Relaxed crystal structures

Sr2CuZn2 (C2/m), relaxed in r2SCAN+rVV10:
{"group": "C2/m", "cell": {"a": 11.538, "b": 4.354, "c": 11.523, "beta": 115.54}, "sites": [["Sr", "4i", 0.0967, 0, 0.3912], ["Sr", "4i", 0.2977, 0, 0.8572], ["Cu", "4i", 0.4276, 0, 0.1792], ["Zn", "4i", 0.0408, 0, 0.9121], ["Zn", "4i", 0.3884, 0, 0.3791]]}

Mg2Cu3Zn (P-3m1), relaxed in r2SCAN+rVV10:
{"group": "P-3m1", "cell": {"a": 4.276, "c": 5.259}, "sites": [["Zn", "1a", 0, 0, 0], ["Mg", "2d", "1/3", "2/3", 0.3259], ["Cu", "1b", 0, 0, 0.5], ["Cu", "2d", "1/3", "2/3", 0.8387]]}

Cu7Zn4Ge (P-1), relaxed in r2SCAN+rVV10:
{"group": "P-1", "cell": {"a": 4.538, "b": 5.114, "c": 6.825, "alpha": 77.44, "beta": 72.49, "gamma": 89.48}, "sites": [["Cu", "1a", 0, 0, 0], ["Cu", "2i", 0.1646, 0.4179, 0.3349], ["Cu", "2i", 0.3312, 0.83, 0.671], ["Cu", "2i", 0.4978, 0.249, 0.9988], ["Zn", "2i", 0.1735, 0.9221, 0.3327], ["Zn", "2i", 0.337, 0.3284, 0.6616], ["Ge", "1c", 0, 0.5, 0]]}

Ca2Cu2Zn15 (R-3m), relaxed in r2SCAN+rVV10:
{"group": "R-3m", "cell": {"a": 8.845, "c": 12.843}, "sites": [["Ca", "6c", 0, 0, 0.3384], ["Cu", "6c", 0, 0, 0.0995], ["Zn", "9d", 0.5, 0, 0.5], ["Zn", "18f", 0.2899, 0, 0], ["Zn", "18h", 0.1655, 0.8345, 0.4869]]}

CuZn7 (P-6m2), relaxed in r2SCAN+rVV10:
{"group": "P-6m2", "cell": {"a": 5.427, "c": 4.191}, "sites": [["Cu", "1a", 0, 0, 0], ["Zn", "3j", 0.4996, 0.5004, 0], ["Zn", "1f", "2/3", "1/3", 0.5], ["Zn", "3k", 0.1631, 0.8369, 0.5]]}

Ca2Cu2Zn15 (R-3m), relaxed in PBEsol:
{"group": "R-3m", "cell": {"a": 8.826, "c": 12.867}, "sites": [["Ca", "6c", 0, 0, 0.3381], ["Cu", "6c", 0, 0, 0.0995], ["Zn", "9d", 0.5, 0, 0.5], ["Zn", "18f", 0.29, 0, 0], ["Zn", "18h", 0.1658, 0.8342, 0.4858]]}

Li3Cu2Zn4 (P-3m1), relaxed in r2SCAN+rVV10:
{"group": "P-3m1", "cell": {"a": 4.155, "c": 7.725}, "sites": [["Li", "1a", 0, 0, 0], ["Li", "2d", "1/3", "2/3", 0.4502], ["Cu", "2d", "1/3", "2/3", 0.7892], ["Zn", "2c", 0, 0, 0.3277], ["Zn", "2d", "1/3", "2/3", 0.1198]]}

Cu6Zn5Ge (P2/m), relaxed in r2SCAN+rVV10:
{"group": "P2/m", "cell": {"a": 4.348, "b": 5.448, "c": 6.541, "beta": 104.78}, "sites": [["Cu", "2i", 0, 0.2489, 0], ["Cu", "4o", 0.2535, 0.2477, 0.6697], ["Zn", "1d", 0.5, 0, 0], ["Zn", "2m", 0.2399, 0, 0.3368], ["Zn", "2n", 0.2416, 0.5, 0.3428], ["Ge", "1e", 0.5, 0.5, 0]]}

Cu7Zn4Ge (Cmmm), relaxed in r2SCAN+rVV10:
{"group": "Cmmm", "cell": {"a": 12.433, "b": 4.135, "c": 5.736}, "sites": [["Ge", "2a", 0, 0, 0], ["Zn", "4g", 0.3269, 0, 0], ["Cu", "2d", 0, 0, 0.5], ["Zn", "4h", 0.3341, 0, 0.5], ["Cu", "8o", 0.1642, 0, 0.2545], ["Cu", "4l", 0, 0.5, 0.2494]]}

Mg2Cu3Zn (R-3m), relaxed in r2SCAN+rVV10:
{"group": "R-3m", "cell": {"a": 4.985, "c": 11.944}, "sites": [["Mg", "6c", 0, 0, 0.376], ["Cu", "9d", 0.5, 0, 0.5], ["Zn", "3a", 0, 0, 0]]}
